LiCu2TaSeS3 (Cm)

LiCu2TaSeS3 was modelled from LiCu2TaSe4 (P-42m; itself a constructed crystal) by replacing 75% of the Se by S in an ordered pattern.

We optimised the atoms and lattice with plane-wave PBEsol in VASP, keeping the symmetry. We then ran G0W0@r2SCAN (VASP) on the result. For comparison we relaxed it with the machine-learned potential SevenNet-0.

Computing times, on virtual CPUs of a shared Intel Xeon server
Method | k-points | One run
PBEsol (VASP) | 5×5×4 | 2.7 min on 1 CPU
HSE06 (VASP) | 3×3×3 | 3 min on 16 CPUs
G0W0@r2SCAN (VASP) | 2×2×2 | 7.3 min on 12 CPUs
evGW@r2SCAN (VASP) | 2×2×2 | 17 min on 16 CPUs
SevenNet-0 | n/a | under 1 s on 1 CPU
One run is the wall time to compute the 8-atom cell from scratch, at fixed geometry with those k-points, plus any analysis of its bands, orbitals and charges, which differs between methods. Semilocal runs correct the energies, forces and stresses of HSE06 (VASP) for a coarse k-mesh, and a single run's time leaves them out.

The G0W0@r2SCAN gap is rough, as its basis and k-mesh aren't fully converged. The formation energy's elemental references include the S8 molecule.

The crystal is monoclinic, Cm (No. 8), with a = 7.680 Å, b = 7.825 Å, c = 6.042 Å, β = 92.0°. Its sites are Li 2a (0.007, 0, 0.997); Cu 4b (0.251, 0.246, 0.505); S 2a (0.243, 0, 0.291), 4b (0.005, 0.239, 0.719); Se 2a (0.738, 0, 0.264); Ta 2a (0.999, 0, 0.500).

At 0 K, PBEsol finds no imaginary vibration at the zone centre.

Property | Method and value
Band gap (eV) | PBEsol gives 1.78, G0W0@r2SCAN gives 2.92
Formation energy (eV/atom) | PBEsol gives −0.768, SevenNet-0 gives −0.789
Volume per atom (Å³) | PBEsol gives 22.68, SevenNet-0 gives 23.95
Mean static permittivity | PBEsol gives 5.8
Bulk modulus (GPa) | PBEsol gives 25, SevenNet-0 gives 21
Harmonic-mean electron mass (m_e) | PBEsol gives 1.026

In PBEsol the gap is indirect; the valence edge is mainly Cu d and S p; the conduction edge is mainly Ta d. evGW@r2SCAN tends to overestimate gaps. The self-consistent evGW@r2SCAN in the program VASP gives a band gap of 3.33 eV. The Bethe-Salpeter method G0W0+BSE in the program VASP has no result, as it failed a test of convergence.